Relaxed structures: Pna21 CdP2(110) on R-3m RbLuO2(0001)

2 cells of CdP2(110) on 12 of RbLuO2(0001), with [001] along [11-20]; the film is strained by +3.2% and −2.3% in the plane and −0.3% along its normal. The learned potential PET-MAD placed the film on the substrate, for up to three pairs of terminations. DFT then relaxed up to 6 Å on each side of the interface, with the rest of the substrate held and the rest of the film rigid, and the same atoms of each slab alone.

The interface (32 Cd, 36 Lu, 72 O, 64 P and 36 Rb atoms), relaxed in r2SCAN+rVV10:
240
Lattice="-5.0497 8.7463 0 -10.0993 -5.8308 0 0 0 51.84" pbc="T T F"
Rb -8.508 -2.971 6.635
Rb -10.191 -0.056 6.635
Rb -3.459 -0.056 6.635
Rb -11.875 2.86 6.635
Rb -5.142 2.86 6.635
Rb -6.825 5.775 6.635
O -6.786 -3.917 8.515
O -8.47 -1.001 8.515
O -1.737 -1.001 8.515
O -10.153 1.914 8.515
O -3.42 1.914 8.515
O -5.103 4.83 8.515
O -10.064 -3.865 8.595
O -11.747 -0.95 8.595
O -5.014 -0.95 8.595
O -13.43 1.966 8.595
O -6.697 1.966 8.595
O -8.38 4.881 8.595
Lu -6.725 -1.937 9.595
Lu -8.408 0.978 9.595
Lu -1.675 0.978 9.595
Lu -10.091 3.894 9.595
Lu -3.358 3.894 9.595
Lu -5.041 6.809 9.595
Lu -8.432 -4.866 9.699
Lu -10.115 -1.951 9.699
Lu -3.382 -1.951 9.699
Lu -11.798 0.964 9.699
Lu -5.065 0.964 9.699
Lu -6.748 3.88 9.699
O -8.401 -2.906 10.823
O -5.076 -2.93 10.787
O -10.084 0.009 10.823
O -6.759 -0.015 10.787
O -3.351 0.009 10.823
O -0.026 -0.015 10.787
O -11.767 2.925 10.823
O -8.442 2.901 10.787
O -5.035 2.925 10.823
O -1.709 2.901 10.787
O -6.718 5.84 10.823
O -3.393 5.816 10.787
Rb -10.099 -3.887 12.873
Rb -6.733 -3.887 12.873
Rb -11.783 -0.972 12.873
Rb -8.416 -0.972 12.873
Rb -5.05 -0.972 12.873
Rb -1.683 -0.972 12.873
Rb -13.466 1.944 12.873
Rb -10.099 1.944 12.873
Rb -6.733 1.944 12.873
Rb -3.366 1.944 12.873
Rb -8.416 4.859 12.873
Rb -5.05 4.859 12.873
O -8.416 -4.859 14.984
O -10.099 -1.944 14.984
O -6.733 -1.944 14.984
O -3.366 -1.944 14.984
O -11.783 0.972 14.984
O -8.416 0.972 14.984
O -5.05 0.972 14.984
O -1.683 0.972 14.984
O -10.099 3.887 14.984
O -6.733 3.887 14.984
O -3.366 3.887 14.984
O -5.05 6.803 14.984
Lu -8.416 -2.915 16.095
Lu -5.05 -2.915 16.095
Lu -10.099 0 16.095
Lu -6.733 0 16.095
Lu -3.366 0 16.095
Lu 0 0 16.095
Lu -11.783 2.915 16.095
Lu -8.416 2.915 16.095
Lu -5.05 2.915 16.095
Lu -1.683 2.915 16.095
Lu -6.733 5.831 16.095
Lu -3.366 5.831 16.095
O -10.099 -3.887 17.206
O -6.733 -3.887 17.206
O -11.783 -0.972 17.206
O -8.416 -0.972 17.206
O -5.05 -0.972 17.206
O -1.683 -0.972 17.206
O -13.466 1.944 17.206
O -10.099 1.944 17.206
O -6.733 1.944 17.206
O -3.366 1.944 17.206
O -8.416 4.859 17.206
O -5.05 4.859 17.206
Rb -8.416 -4.859 19.317
Rb -10.099 -1.944 19.317
Rb -6.733 -1.944 19.317
Rb -3.366 -1.944 19.317
Rb -11.783 0.972 19.317
Rb -8.416 0.972 19.317
Rb -5.05 0.972 19.317
Rb -1.683 0.972 19.317
Rb -10.099 3.887 19.317
Rb -6.733 3.887 19.317
Rb -3.366 3.887 19.317
Rb -5.05 6.803 19.317
O -11.758 -2.897 21.419
O -8.435 -2.925 21.377
O -13.445 0.015 21.428
O -10.121 -0.007 21.385
O -6.707 0.017 21.418
O -3.383 -0.014 21.379
O -15.126 2.925 21.423
O -11.802 2.902 21.385
O -8.397 2.933 21.431
O -5.072 2.908 21.378
O -10.071 5.842 21.427
O -6.755 5.82 21.39
Lu -8.409 -0.964 22.477
Lu -10.096 1.949 22.499
Lu -3.359 1.95 22.469
Lu -11.774 4.86 22.482
Lu -5.047 4.867 22.489
Lu -6.725 7.775 22.491
Lu -10.11 -3.891 22.591
Lu -11.791 -0.975 22.607
Lu -5.057 -0.977 22.595
Lu -13.481 1.935 22.591
Lu -6.746 1.938 22.59
Lu -8.432 4.853 22.609
O -6.769 -1.962 23.534
O -8.45 0.948 23.544
O -1.722 0.956 23.537
O -3.408 3.859 23.54
O -8.375 -4.829 23.617
O -10.046 -1.914 23.625
O -3.317 -1.91 23.64
O -11.739 0.997 23.632
O -4.998 0.999 23.617
O -10.152 3.863 23.562
O -6.69 3.916 23.628
O -5.092 6.779 23.564
Rb -8.278 -2.837 25.534
Rb -3.226 0.1 25.545
Rb -4.984 2.959 25.529
Rb -9.94 0.072 25.617
Rb -11.809 2.922 25.586
Rb -6.664 5.866 25.632
Cd -5.928 0.229 28.19
Cd -7.84 2.389 28.359
P -1.622 -0.523 28.511
P -8.096 -1.208 28.617
P -10.29 3.115 28.643
P -4.046 3.876 28.647
P -8.339 -3.363 28.886
P -10.977 1.052 28.889
Cd -10.798 -3.985 29.151
Cd -13.398 0.476 29.208
P -3.644 -0.459 29.369
P -6.063 3.985 29.438
P -5.421 7.378 30.132
P -2.79 2.905 30.19
P -8.144 -0.199 30.559
P -10.486 4.16 30.575
P -7.576 -4.045 30.795
P -10.27 0.346 30.816
P -3.804 1.138 30.905
P -6.362 5.592 30.922
Cd -8.891 6.139 30.882
Cd -6.326 1.756 30.966
Cd -11.802 -1.426 31.916
Cd -14.29 2.996 31.876
Cd -7.712 -2.017 32.391
Cd -10.248 2.371 32.413
P -3.903 -1.811 33.405
Cd -3.119 0.663 33.355
P -6.428 2.562 33.405
Cd -5.644 5.036 33.355
P -10.091 -2.489 33.473
P -12.616 1.884 33.473
P -10.727 -4.601 33.665
P -13.251 -0.228 33.665
P -5.914 -1.842 34.216
P -8.439 2.531 34.216
P -5.081 1.554 34.819
P -7.606 5.927 34.819
P -10.389 -1.489 35.365
P -12.913 2.884 35.365
P -9.996 -5.35 35.559
P -12.521 -0.977 35.559
P -6.108 -0.16 35.627
P -8.633 4.213 35.627
Cd -8.645 0.373 35.672
Cd -11.17 4.747 35.672
Cd -4.032 3.053 36.602
Cd -6.557 7.427 36.602
Cd -10.041 -3.33 37.159
Cd -12.565 1.043 37.159
P -6.214 -3.144 38.133
Cd -5.43 -0.671 38.083
P -8.738 1.229 38.133
Cd -7.955 3.702 38.083
P -2.302 2.008 38.201
P -4.827 6.381 38.201
P -2.938 -0.104 38.393
P -5.463 4.269 38.393
P -8.224 -3.176 38.944
P -10.749 1.197 38.944
P -7.392 0.22 39.547
P -9.916 4.593 39.547
P -2.6 3.008 40.093
P -5.125 7.381 40.093
P -2.207 -0.853 40.287
P -4.732 3.52 40.287
P -8.418 -1.494 40.355
Cd -10.956 -0.961 40.401
P -10.943 2.879 40.355
Cd -13.48 3.413 40.401
Cd -6.366 1.746 41.341
Cd -8.891 6.119 41.341
Cd -2.312 1.148 41.89
Cd -4.836 5.521 41.89
P -8.537 -4.512 42.834
Cd -7.68 -2.068 42.755
P -11.062 -0.139 42.834
Cd -10.204 2.305 42.755
P -4.656 0.736 42.972
P -7.181 5.109 42.972
P -5.215 -1.391 43.18
P -7.739 2.982 43.18
P -10.545 -4.482 43.632
P -13.07 -0.109 43.632
P -9.77 -1.292 44.209
P -12.295 3.081 44.209
Cd -3.093 3.391 44.684
Cd -5.617 7.764 44.684
P -4.867 1.628 44.933
P -7.392 6.001 44.933
P -10.673 -2.962 45.242
P -4.402 -1.932 45.162
Cd -8.303 0.416 45.154
P -13.198 1.411 45.242
P -6.927 2.442 45.162
Cd -10.828 4.789 45.154

The strained slab of Pna21 CdP2(110) alone (32 Cd and 64 P atoms), relaxed in r2SCAN+rVV10:
96
Lattice="-5.0497 8.7463 0 -10.0993 -5.8308 0 0 0 30.24" pbc="T T F"
P -1.528 -0.592 6.731
P -4.053 3.779 6.731
P -8.083 -1.127 6.825
Cd -5.647 -0.932 6.846
P -10.608 3.246 6.824
Cd -8.171 3.442 6.845
P -8.387 -3.311 7.044
P -10.914 1.063 7.043
Cd -10.807 -3.996 7.302
Cd -13.334 0.376 7.302
P -3.424 -0.539 7.775
P -5.949 3.835 7.775
P -2.79 2.917 8.35
P -5.316 7.29 8.35
P -8.131 -0.156 8.812
P -10.657 4.216 8.812
P -7.736 -3.95 9.018
P -10.26 0.423 9.017
P -3.765 1.158 9.153
Cd -6.315 1.657 9.227
P -6.291 5.531 9.153
Cd -8.841 6.029 9.227
Cd -11.785 -1.398 10.114
Cd -14.31 2.975 10.115
Cd -7.743 -1.96 10.646
Cd -10.267 2.413 10.646
P -3.908 -1.808 11.646
Cd -3.124 0.666 11.597
P -6.433 2.565 11.646
Cd -5.649 5.039 11.597
P -10.096 -2.486 11.715
P -12.62 1.887 11.715
P -10.731 -4.598 11.907
P -13.256 -0.225 11.907
P -5.919 -1.84 12.457
P -8.443 2.534 12.457
P -5.086 1.557 13.06
P -7.611 5.93 13.06
P -10.393 -1.486 13.606
P -12.918 2.887 13.606
P -10.001 -5.348 13.8
P -12.526 -0.974 13.8
P -6.112 -0.157 13.868
Cd -8.65 0.376 13.914
P -8.637 4.216 13.868
Cd -11.175 4.749 13.914
Cd -4.037 3.056 14.844
Cd -6.562 7.429 14.844
Cd -10.045 -3.327 15.401
Cd -12.57 1.046 15.401
Cd -5.435 -0.668 16.325
Cd -7.959 3.705 16.325
P -6.218 -3.142 16.374
P -8.743 1.231 16.374
P -2.307 2.011 16.443
P -4.832 6.384 16.443
P -2.942 -0.101 16.635
P -5.467 4.272 16.635
P -8.229 -3.174 17.185
P -10.754 1.2 17.185
P -7.396 0.223 17.788
P -9.921 4.596 17.788
P -2.604 3.011 18.334
P -5.129 7.384 18.334
P -2.212 -0.851 18.528
P -4.737 3.522 18.528
P -8.423 -1.491 18.596
Cd -10.96 -0.958 18.642
P -10.948 2.882 18.596
Cd -13.485 3.415 18.642
Cd -6.371 1.749 19.582
Cd -8.896 6.122 19.582
Cd -2.316 1.151 20.132
Cd -4.841 5.524 20.132
Cd -7.684 -2.065 20.996
Cd -10.209 2.308 20.996
P -8.542 -4.509 21.075
P -11.067 -0.136 21.075
P -4.66 0.739 21.214
P -7.185 5.112 21.214
P -5.219 -1.388 21.421
P -7.744 2.985 21.421
P -10.549 -4.479 21.873
P -13.074 -0.106 21.873
P -9.774 -1.289 22.45
P -12.299 3.084 22.45
Cd -3.097 3.394 22.925
Cd -5.622 7.767 22.925
P -4.872 1.631 23.175
P -7.397 6.004 23.175
P -4.407 -1.929 23.404
Cd -8.308 0.419 23.395
P -6.931 2.444 23.404
Cd -10.832 4.792 23.395
P -10.677 -2.959 23.484
P -13.202 1.414 23.484
